Relaxed structures: Fm-3m Ag(111) on Cmc21 Rb2S3(110)

14 cells of Ag(111) on 2 of Rb2S3(110), with [2-31] along [001]; the film is strained by +0.0% and −3.4% in the plane and +1.6% along its normal. The learned potential PET-MAD placed the film on the substrate, for up to three pairs of terminations. DFT then relaxed up to 6 Å on each side of the interface, with the rest of the substrate held and the rest of the film rigid, and the same atoms of each slab alone.

The interface (Ag70Rb24S36), relaxed in r2SCAN+rVV10:
130
Lattice="0 7.6384 0 -12.7751 0 0 0 0 43.2" pbc="T T F"
Rb -12.03 0.175 7.149
Rb -5.642 0.175 7.149
S -8.827 0.984 7.115
S -2.44 0.984 7.115
S -9.932 2.272 8.309
S -3.544 2.272 8.309
Rb -9.125 5.792 8.936
Rb -2.737 5.792 8.936
S -12.306 5.084 9.174
S -5.918 5.084 9.174
S -10.532 1.218 10.011
S -4.144 1.218 10.011
Rb -7.321 2.099 10.149
Rb -0.934 2.099 10.149
S -6.495 6.232 10.823
S -0.108 6.232 10.823
S -7.848 5.061 11.908
S -1.461 5.061 11.908
Rb -11.044 3.839 12.18
Rb -4.657 3.839 12.18
Rb -9.841 0.02 13.046
Rb -3.453 0.02 13.046
S -6.624 1.253 13.304
S -0.236 1.253 13.304
S -7.967 2.417 14.395
S -1.579 2.417 14.395
Rb -7.115 5.951 15.008
Rb -0.728 5.951 15.008
S -10.283 5.072 15.268
S -3.895 5.072 15.268
S -8.575 1.253 16.015
S -2.187 1.253 16.015
Rb -11.742 2.132 16.275
Rb -5.355 2.132 16.275
S -10.891 6.236 16.888
S -4.503 6.236 16.888
S -12.234 5.072 17.979
S -5.846 5.072 17.979
Rb -9.017 3.839 18.237
Rb -2.629 3.839 18.237
Rb -1.466 0.042 19.046
Rb -7.84 0.051 19.039
S -10.947 1.284 19.435
S -4.548 1.298 19.444
S -12.386 2.403 20.464
S -5.997 2.402 20.472
Rb -11.568 5.992 21.067
Rb -5.168 6.01 21.076
S -8.452 5.106 21.169
S -2.057 5.082 21.199
S -6.722 1.142 21.974
S -0.345 1.152 21.97
Rb -9.901 1.811 22.672
Rb -3.514 1.887 22.703
S -8.848 6.202 22.886
S -2.406 6.258 22.878
Rb -6.727 3.906 23.602
Rb -0.328 3.92 23.621
S -9.901 4.882 24.213
S -3.68 5.137 24.174
Ag -3.989 6.649 26.4
Ag -9.46 0.103 26.512
Ag -12.205 0.644 26.483
Ag -2.157 1.178 26.495
Ag -4.902 1.716 26.513
Ag -10.377 2.772 26.547
Ag -3.05 3.866 26.475
Ag -8.547 4.982 26.52
Ag -11.303 5.56 26.483
Ag -6.726 7.178 26.52
Ag -7.631 2.236 26.575
Ag -1.235 6.108 26.567
Ag -0.318 3.338 26.707
Ag -5.806 4.438 26.674
Ag -0.983 0.054 28.919
Ag -3.716 0.556 28.867
Ag -6.447 1.132 28.939
Ag -9.19 1.671 28.931
Ag -1.916 2.771 28.934
Ag -4.624 3.306 28.938
Ag -7.393 3.867 28.933
Ag -10.121 4.409 28.894
Ag -0.069 4.98 28.936
Ag -2.819 5.49 28.874
Ag -5.534 6.064 28.916
Ag -8.284 6.58 28.895
Ag -11.016 7.129 28.881
Ag -11.922 2.206 28.968
Ag -5.267 0.004 31.289
Ag -8.004 0.55 31.289
Ag -10.742 1.096 31.289
Ag -0.704 1.641 31.289
Ag -3.442 2.187 31.289
Ag -6.179 2.732 31.289
Ag -8.917 3.278 31.289
Ag -11.654 3.824 31.289
Ag -1.617 4.369 31.289
Ag -4.354 4.915 31.289
Ag -7.092 5.46 31.289
Ag -9.829 6.006 31.289
Ag -12.567 6.552 31.289
Ag -2.529 7.097 31.289
Ag -12.283 0.52 33.667
Ag -2.245 1.066 33.667
Ag -4.983 1.611 33.667
Ag -7.72 2.157 33.667
Ag -10.458 2.703 33.667
Ag -0.42 3.248 33.667
Ag -3.158 3.794 33.667
Ag -5.895 4.339 33.667
Ag -8.633 4.885 33.667
Ag -11.37 5.431 33.667
Ag -1.333 5.976 33.667
Ag -4.07 6.522 33.667
Ag -6.808 7.067 33.667
Ag -9.545 7.613 33.667
Ag -3.78 0.497 36.071
Ag -6.518 1.042 36.071
Ag -9.255 1.588 36.071
Ag -11.993 2.134 36.071
Ag -1.955 2.679 36.071
Ag -4.693 3.225 36.071
Ag -7.43 3.771 36.071
Ag -10.168 4.316 36.071
Ag -0.13 4.862 36.071
Ag -2.868 5.407 36.071
Ag -5.605 5.953 36.071
Ag -8.342 6.498 36.071
Ag -11.08 7.044 36.071
Ag -1.042 7.59 36.071

The strained slab of Fm-3m Ag(111) alone (Ag70), relaxed in r2SCAN+rVV10:
70
Lattice="0 7.6384 0 -12.7751 0 0 0 0 23.04" pbc="T T F"
Ag -9.473 0.068 6.772
Ag -12.211 0.614 6.773
Ag -2.173 1.159 6.773
Ag -4.911 1.705 6.772
Ag -7.648 2.251 6.772
Ag -10.386 2.796 6.772
Ag -0.348 3.342 6.773
Ag -3.086 3.887 6.773
Ag -5.823 4.433 6.773
Ag -8.561 4.979 6.772
Ag -11.298 5.524 6.773
Ag -1.261 6.07 6.773
Ag -3.998 6.616 6.773
Ag -6.736 7.161 6.773
Ag -0.983 0.036 9.151
Ag -3.721 0.581 9.151
Ag -6.458 1.127 9.15
Ag -9.196 1.673 9.15
Ag -11.933 2.218 9.15
Ag -1.896 2.764 9.15
Ag -4.634 3.309 9.15
Ag -7.371 3.855 9.15
Ag -10.108 4.4 9.15
Ag -0.071 4.946 9.151
Ag -2.809 5.492 9.15
Ag -5.546 6.037 9.151
Ag -8.284 6.583 9.15
Ag -11.021 7.128 9.15
Ag -5.265 -0.001 11.521
Ag -8.003 0.545 11.521
Ag -10.74 1.091 11.521
Ag -0.703 1.636 11.521
Ag -3.44 2.182 11.521
Ag -6.178 2.728 11.521
Ag -8.915 3.273 11.521
Ag -11.653 3.819 11.521
Ag -1.615 4.364 11.521
Ag -4.353 4.91 11.521
Ag -7.09 5.455 11.521
Ag -9.828 6.001 11.521
Ag -12.565 6.547 11.521
Ag -2.528 7.092 11.521
Ag -12.282 0.515 13.899
Ag -2.244 1.061 13.899
Ag -4.982 1.606 13.899
Ag -7.719 2.152 13.899
Ag -10.457 2.698 13.899
Ag -0.419 3.243 13.899
Ag -3.157 3.789 13.899
Ag -5.894 4.334 13.899
Ag -8.632 4.88 13.899
Ag -11.369 5.426 13.899
Ag -1.331 5.971 13.899
Ag -4.069 6.517 13.899
Ag -6.807 7.062 13.899
Ag -9.544 7.608 13.899
Ag -3.779 0.492 16.303
Ag -6.516 1.038 16.303
Ag -9.254 1.583 16.303
Ag -11.991 2.129 16.303
Ag -1.954 2.674 16.303
Ag -4.691 3.22 16.303
Ag -7.429 3.765 16.303
Ag -10.166 4.311 16.303
Ag -0.129 4.857 16.303
Ag -2.866 5.402 16.303
Ag -5.604 5.948 16.303
Ag -8.341 6.494 16.303
Ag -11.079 7.039 16.303
Ag -1.041 7.585 16.303
